Relaxed structures: I41md NbAs(103) on P-6m2 WC(10-10)

3 cells of NbAs(103) on 10 of WC(10-10), with [3-1-1] along [1-213]; the film is strained by +1.3% and +0.2% in the plane and −0.3% along its normal. The learned potential PET-MAD placed the film on the substrate, for up to three pairs of terminations. DFT then relaxed up to 6 Å on each side of the interface, with the rest of the substrate held and the rest of the film rigid, and the same atoms of each slab alone.

The strained slab of I41md NbAs(103) alone (30 As and 30 Nb atoms), relaxed in r2SCAN+rVV10:
60
Lattice="5.6658 5.8098 0 -5.6658 8.7147 0 0 0 25.6" pbc="T T F"
As 3.613 4.913 7.145
As 1.725 7.817 7.145
As -0.164 10.722 7.145
As 0.631 2.953 7.688
As -1.257 5.858 7.688
As -3.146 8.763 7.688
Nb 4.108 7.309 7.947
Nb 2.219 10.214 7.947
Nb 0.33 13.119 7.947
Nb 1.282 5.458 8.351
Nb -0.606 8.363 8.351
Nb -2.495 11.268 8.351
As -0.195 0.319 9.783
As -2.084 3.224 9.783
As -3.972 6.129 9.783
Nb 0.439 2.806 10.323
As 2.615 4.256 10.295
Nb -1.449 5.711 10.323
As 0.727 7.161 10.295
Nb -3.338 8.616 10.323
As -1.162 10.066 10.295
Nb 3.239 6.739 10.973
Nb 1.35 9.644 10.973
Nb -0.538 12.549 10.973
As -0.154 4.49 12.269
As -2.043 7.395 12.269
As -3.932 10.3 12.269
Nb 2.363 4.074 12.915
As 4.557 5.533 12.894
Nb 0.474 6.979 12.915
As 2.668 8.438 12.894
Nb -1.414 9.883 12.915
As 0.78 11.343 12.894
Nb -0.475 2.211 13.544
Nb -2.364 5.115 13.544
Nb -4.252 8.02 13.544
As 1.751 5.742 14.857
As -0.137 8.647 14.857
As -2.026 11.552 14.857
As 0.86 1.018 15.422
As -1.028 3.923 15.422
As -2.917 6.828 15.422
Nb 4.283 5.332 15.524
Nb 2.394 8.237 15.524
Nb 0.506 11.142 15.524
Nb 1.502 3.511 16.276
Nb -0.387 6.416 16.276
Nb -2.275 9.321 16.276
As 3.832 7.106 17.494
As 1.944 10.011 17.494
As 0.055 12.915 17.494
Nb 0.618 0.827 17.873
Nb -1.27 3.732 17.873
Nb -3.159 6.637 17.873
Nb 3.3 4.689 18.13
Nb 1.411 7.594 18.13
Nb -0.477 10.498 18.13
As 0.751 5.095 18.431
As -1.138 8 18.431
As -3.026 10.905 18.431
